Relaxed structures: Fm-3m BaF2(110) on P21/c As2Se3(010)

2 cells of BaF2(110) on 1 of As2Se3(010), with [1-10] along [100]; the film is strained by −0.8% and −1.8% in the plane and +1.2% along its normal. The learned potential PET-MAD placed the film on the substrate, for up to three pairs of terminations. DFT then relaxed up to 6 Å on each side of the interface, with the rest of the substrate held and the rest of the film rigid, and the same atoms of each slab alone.

The interface (20 As, 18 Ba, 36 F and 30 Se atoms), relaxed in r2SCAN+rVV10:
104
Lattice="4.3063 0 0 -0.1093 12.1222 0 0 0 56" pbc="T T F"
Se 2.314 10.37 6.55
Se 2.379 4.961 6.706
As 3.853 12.05 7.399
As 3.94 3.297 7.542
Se 0.331 7.639 7.599
Se 2.532 1.573 8.538
As 1.745 9.346 8.633
As 1.745 6.024 8.752
Se 0.171 11.004 9.457
Se 0.216 4.325 9.634
Se 4.123 7.921 11.534
Se 4.177 1.185 11.819
As 2.615 6.195 12.382
As 2.608 2.859 12.6
Se 1.805 10.65 12.646
Se 4.013 4.589 13.607
As 0.4 8.92 13.653
As 0.517 0.134 13.871
Se 1.97 7.246 14.434
Se 2.025 1.86 14.719
Se 2.172 10.262 16.525
Se 2.227 4.877 16.81
As 3.68 11.988 17.373
As 3.797 3.203 17.591
Se 0.184 7.533 17.637
Se 2.391 1.472 18.598
As 1.589 9.264 18.644
As 1.582 5.927 18.862
Se 0.02 10.938 19.425
Se 0.074 4.201 19.71
Se 4.123 7.921 21.516
Se 4.177 1.185 21.801
As 2.615 6.195 22.364
As 2.608 2.859 22.582
Se 1.805 10.65 22.628
Se 4.013 4.589 23.589
As 0.4 8.92 23.635
As 0.517 0.134 23.853
Se 1.97 7.246 24.416
Se 2.025 1.86 24.701
Se 2.381 10.223 26.633
Se 2.437 4.922 26.786
As 3.912 11.952 27.41
As 4.022 3.245 27.511
Se 0.433 7.558 27.951
Se 2.633 1.499 28.561
As 1.879 9.336 28.826
As 1.906 5.827 28.941
Se 0.269 11.015 29.515
Se 0.308 4.156 29.653
F 1.675 8.981 31.687
F 1.684 6.04 31.782
Ba 3.845 7.506 31.839
Ba 4.088 1.446 31.961
F 1.948 2.885 31.999
F 1.842 12.116 31.978
Ba 1.828 4.484 33.995
F 3.952 6.051 33.976
F 3.91 8.961 33.96
Ba 1.77 10.52 33.972
F 4.01 2.956 34.081
F 3.936 12.043 34.069
Ba 4.014 1.435 36.25
F 1.856 2.98 36.232
F 1.803 5.978 36.228
Ba 3.951 7.502 36.236
F 1.791 9.027 36.215
F 1.759 12.01 36.221
F 3.991 2.939 38.439
Ba 1.829 4.468 38.438
F 3.974 5.997 38.438
F 3.937 9 38.439
Ba 1.775 10.529 38.438
F 3.92 12.058 38.438
Ba 4.01 1.437 40.641
F 1.848 2.967 40.641
F 1.811 5.969 40.642
Ba 3.955 7.498 40.641
F 1.794 9.028 40.641
F 1.756 12.03 40.642
F 3.991 2.939 42.845
Ba 1.829 4.468 42.844
F 3.974 5.997 42.844
F 3.937 9 42.845
Ba 1.775 10.529 42.844
F 3.92 12.058 42.844
Ba 4.008 1.437 45.038
Ba 3.953 7.498 45.038
F 1.85 2.974 45.067
F 1.809 5.962 45.067
F 1.795 9.035 45.067
F 1.754 12.023 45.067
F 3.99 2.925 47.255
Ba 1.827 4.468 47.326
F 3.973 6.011 47.256
F 3.936 8.987 47.255
Ba 1.772 10.53 47.326
F 3.918 12.072 47.256
Ba 4.009 1.436 49.345
Ba 3.954 7.498 49.345
F 1.86 0.007 49.43
F 1.854 2.863 49.42
F 1.806 6.068 49.43
F 1.799 8.924 49.42

The strained slab of Fm-3m BaF2(110) alone (18 Ba and 36 F atoms), relaxed in r2SCAN+rVV10:
54
Lattice="4.3063 0 0 -0.1093 12.1222 0 0 0 30.72" pbc="T T F"
F 1.858 2.874 6.588
F 1.809 6.054 6.585
F 1.803 8.935 6.588
F 1.754 12.115 6.585
Ba 4.013 1.434 6.65
Ba 3.958 7.495 6.65
F 3.994 2.919 8.746
Ba 1.832 4.465 8.681
F 3.979 6.011 8.745
F 3.939 8.98 8.746
Ba 1.778 10.526 8.681
F 3.924 12.072 8.745
F 1.855 2.971 10.938
F 1.812 5.958 10.938
F 1.8 9.032 10.938
F 1.757 12.02 10.938
Ba 4.013 1.434 10.965
Ba 3.959 7.495 10.965
F 3.996 2.935 13.157
Ba 1.834 4.464 13.157
F 3.979 5.994 13.156
F 3.941 8.996 13.157
Ba 1.779 10.525 13.157
F 3.924 12.055 13.156
Ba 4.014 1.434 15.36
F 1.853 2.963 15.359
F 1.815 5.966 15.36
Ba 3.96 7.495 15.36
F 1.798 9.024 15.359
F 1.76 12.027 15.36
F 3.996 2.935 17.563
Ba 1.834 4.464 17.563
F 3.979 5.994 17.562
F 3.941 8.996 17.563
Ba 1.779 10.525 17.563
F 3.924 12.055 17.562
Ba 4.013 1.433 19.756
F 1.854 2.97 19.785
F 1.813 5.958 19.785
Ba 3.958 7.495 19.756
F 1.8 9.031 19.785
F 1.759 12.019 19.785
F 3.995 2.922 21.974
Ba 1.831 4.465 22.045
F 3.977 6.008 21.975
F 3.94 8.983 21.974
Ba 1.776 10.526 22.045
F 3.923 12.069 21.975
F 1.865 0.003 24.149
Ba 4.013 1.433 24.063
F 1.858 2.86 24.138
F 1.81 6.064 24.149
Ba 3.958 7.494 24.063
F 1.804 8.921 24.138
